Relaxed structures: Sc3PtGa2Al3

One point defect at a time was put into Sc3PtGa2Al3: Sc-on-Al antisite; Sc-on-Ga antisite; Al interstitial. The perfect cell has 27 atoms. Its lattice was held, and the atoms relaxed.

A neutral Sc-on-Al antisite in Sc3PtGa2Al3 (P-62m), 27-atom cell, relaxed in r2SCAN:
27
Lattice="6.6766 0 4.1095 -3.3383 5.7821 4.1095 -3.3383 -5.7821 4.1095" pbc="T T T"
Pt 0.026 0 0.031
Al -1.611 0 2.022
Al 0.793 -1.401 2.072
Al 0.793 1.401 2.072
Sc -1.421 -2.42 4.113
Pt -0.03 0 4.105
Sc 2.77 0 4.143
Sc -1.421 2.42 4.113
Al 0.806 -1.389 6.145
Al 0.806 1.389 6.145
Ga -0.036 -3.82 6.161
Ga -3.342 -1.924 6.169
Ga 3.336 -1.943 6.16
Al -1.606 0 6.201
Ga -3.342 1.924 6.169
Ga 3.336 1.943 6.16
Ga -0.036 3.82 6.161
Sc -1.405 -2.448 8.184
Sc -3.896 0 8.198
Pt 0.047 0 8.195
Sc 2.836 0 8.209
Sc -1.405 2.448 8.184
Sc 1.942 -3.315 8.25
Sc 1.942 3.315 8.25
Al 0.853 -1.395 10.275
Sc -1.587 0 10.273
Al 0.853 1.395 10.275

A neutral Sc-on-Al antisite in Sc3PtGa2Al3 (P-62m), 27-atom cell, relaxed in PBEsol:
27
Lattice="6.6491 0 4.0771 -3.3245 5.7583 4.0771 -3.3245 -5.7583 4.0771" pbc="T T T"
Pt 0.028 0 0.03
Al -1.613 0 2.006
Al 0.793 -1.403 2.057
Al 0.793 1.403 2.057
Sc -1.415 -2.41 4.081
Pt -0.032 0 4.072
Sc 2.758 0 4.106
Sc -1.415 2.41 4.081
Ga -0.034 -3.808 6.112
Ga -3.329 -1.916 6.121
Ga 3.322 -1.934 6.111
Al 0.807 -1.39 6.093
Al 0.807 1.39 6.093
Ga -3.329 1.916 6.121
Ga 3.322 1.934 6.111
Ga -0.034 3.808 6.112
Al -1.606 0 6.151
Sc -1.396 -2.431 8.122
Sc -3.879 0 8.135
Pt 0.047 0 8.132
Sc 2.822 0 8.146
Sc -1.396 2.431 8.122
Sc 1.936 -3.306 8.184
Sc 1.936 3.306 8.184
Al 0.845 -1.395 10.195
Sc -1.583 0 10.193
Al 0.845 1.395 10.195

A neutral Sc-on-Ga antisite in Sc3PtGa2Al3 (P-62m), 27-atom cell, relaxed in r2SCAN:
{"group": "R3", "cell": {"a": 11.564, "c": 12.328}, "sites": [["Al", "9b", 0.0692, 0.5824, 0.8347], ["Al", "9b", 0.0789, 0.5862, 0.5022], ["Al", "9b", 0.0804, 0.8277, 0.4987], ["Ga", "3a", 0, 0, 0.4982], ["Ga", "3a", 0, 0, 0.8389], ["Ga", "9b", 0.0004, 0.3307, 0.1661], ["Pt", "9b", 0.0025, 0.674, 0.6675], ["Sc", "3a", 0, 0, 0.1611], ["Sc", "9b", 0.1868, 0.4638, 0.6615], ["Sc", "9b", 0.1894, 0.0507, 0.6675], ["Sc", "9b", 0.1926, 0.4693, 0.0024]]}

A neutral Sc-on-Ga antisite in Sc3PtGa2Al3 (P-62m), 27-atom cell, relaxed in PBEsol:
{"group": "R3", "cell": {"a": 11.517, "c": 12.231}, "sites": [["Al", "9b", 0.0697, 0.582, 0.8348], ["Al", "9b", 0.0796, 0.5859, 0.5025], ["Al", "9b", 0.0809, 0.5856, 0.1651], ["Ga", "3a", 0, 0, 0.4978], ["Ga", "3a", 0, 0, 0.8393], ["Ga", "9b", 0.0006, 0.3314, 0.1661], ["Pt", "9b", 0.0025, 0.6738, 0.6676], ["Sc", "3a", 0, 0, 0.1602], ["Sc", "9b", 0.1867, 0.4636, 0.662], ["Sc", "9b", 0.1894, 0.051, 0.6677], ["Sc", "9b", 0.1927, 0.4696, 0.0017]]}

A neutral Al interstitial in Sc3PtGa2Al3 (P-62m), 27-atom cell, relaxed in r2SCAN:
28
Lattice="6.6766 0 4.1095 -3.3383 5.7821 4.1095 -3.3383 -5.7821 4.1095" pbc="T T T"
Al -1.588 -0.043 2.126
Al 0.771 1.319 2.126
Al 0.92 -1.663 3.411
Sc -1.405 2.364 3.982
Sc -1.589 -2.484 4.247
Sc 2.886 0.099 4.247
Pt -0.147 0.185 4.29
Al -2.567 4.376 5.14
Ga -0.065 -3.869 6.218
Ga -3.378 -1.888 6.249
Ga 3.323 -1.913 6.218
Al 0.778 -1.418 6.156
Ga 3.263 1.946 6.249
Ga -3.292 2.065 6.227
Ga -0.203 3.849 6.227
Al -1.642 -0.008 6.301
Al 0.767 1.382 6.301
Pt 3.087 -5.417 8.159
Sc -3.83 0.082 8.212
Sc 1.783 3.323 8.212
Sc 1.773 -3.142 8.31
Sc -1.479 -2.487 8.286
Pt 0.064 -0.181 8.3
Sc 2.833 0.003 8.286
Sc -1.262 2.116 8.505
Al -1.712 -0.091 10.291
Al 0.874 1.402 10.291
Al 0.744 -1.359 10.474

A neutral Al interstitial in Sc3PtGa2Al3 (P-62m), 27-atom cell, relaxed in PBEsol:
28
Lattice="6.6491 0 4.0771 -3.3245 5.7583 4.0771 -3.3245 -5.7583 4.0771" pbc="T T T"
Al -1.596 -0.036 2.107
Al 0.769 1.33 2.107
Al 0.928 -1.676 3.406
Sc -1.399 2.354 3.957
Sc -1.585 -2.466 4.206
Sc 2.867 0.105 4.206
Pt -0.146 0.183 4.249
Al -2.556 4.358 5.1
Al 0.777 -1.416 6.113
Ga -0.061 -3.848 6.165
Ga -3.368 -1.883 6.201
Ga 3.302 -1.906 6.165
Ga 3.254 1.94 6.201
Ga -3.273 2.052 6.175
Ga -0.201 3.826 6.175
Al -1.642 -0.011 6.255
Al 0.77 1.382 6.255
Pt 3.07 -5.387 8.09
Sc 1.764 -3.125 8.247
Sc -1.474 -2.479 8.22
Pt 0.068 -0.187 8.236
Sc 2.824 0.003 8.22
Sc -3.821 0.088 8.151
Sc 1.774 3.318 8.151
Sc -1.246 2.089 8.439
Al -1.715 -0.099 10.201
Al 0.883 1.401 10.201
Al 0.744 -1.359 10.396
